Relaxed structures: I4/mmm Ba2PbO4(001) on Fm-3m PbS(100)

1 cell of Ba2PbO4(001) on 1 of PbS(100), with [100] along [011]; the film is strained by −2.5% and −2.5% in the plane and +2.0% along its normal. The learned potential PET-MAD placed the film on the substrate, for up to three pairs of terminations. DFT then relaxed up to 6 Å on each side of the interface, with the rest of the substrate held and the rest of the film rigid, and the same atoms of each slab alone.

The interface (6 Ba, 12 O, 11 Pb and 8 S atoms), relaxed in r2SCAN+rVV10:
37
Lattice="4.2033 0 0 0 4.2033 0 0 0 56" pbc="T T F"
Pb 2.106 2.104 7.315
S 0.006 0.008 7.362
S 2.107 2.099 10.093
Pb 0.003 4.201 10.136
S 0 0 13.245
Pb 2.102 2.102 13.245
Pb 0 0 16.218
S 2.102 2.102 16.218
S 0 0 19.19
Pb 2.102 2.102 19.19
Pb 0 0 22.162
S 2.102 2.102 22.162
Pb 2.104 2.098 25.125
S 0.003 4.199 25.204
S 2.104 2.098 28.017
Pb 0.005 4.198 28.183
O 0.007 4.196 30.807
Ba 2.109 2.095 31.061
O 0.008 2.094 33.015
Pb 0.007 4.196 33.003
O 2.109 4.196 33.015
Ba 2.109 2.094 34.988
O 0.008 4.197 35.196
O 2.109 2.094 37.56
Ba 0.008 4.196 37.774
O 0.007 2.093 39.756
Pb 2.109 2.094 39.755
O 2.113 4.196 39.755
Ba 0.008 4.196 41.737
O 2.109 2.095 41.95
O 0.007 0 44.311
Ba 2.103 2.091 44.518
O 4.202 2.096 46.509
Pb 0.006 4.198 46.499
O 2.107 4.191 46.514
Ba 2.108 2.093 48.477
O 0.003 4.2 48.655

The strained slab of I4/mmm Ba2PbO4(001) alone (6 Ba, 12 O and 3 Pb atoms), relaxed in r2SCAN+rVV10:
21
Lattice="4.2033 0 0 0 4.2033 0 0 0 32" pbc="T T F"
O 0.007 4.195 7.095
Ba 2.11 2.093 7.296
O 0.009 2.093 9.243
Pb 0.008 4.195 9.247
O 2.109 4.193 9.243
Ba 2.11 2.092 11.233
O 0.008 4.196 11.441
O 2.111 2.093 13.803
Ba 0.01 4.194 14.017
O 0.009 2.091 15.999
Pb 2.111 2.093 15.998
O 2.115 4.195 15.998
Ba 0.01 4.194 17.98
O 2.111 2.093 18.193
O 0.009 4.202 20.554
Ba 2.105 2.09 20.761
Pb 0.008 4.197 22.742
O 0.001 2.095 22.752
O 2.109 4.19 22.757
Ba 2.11 2.092 24.72
O 0.005 4.199 24.898
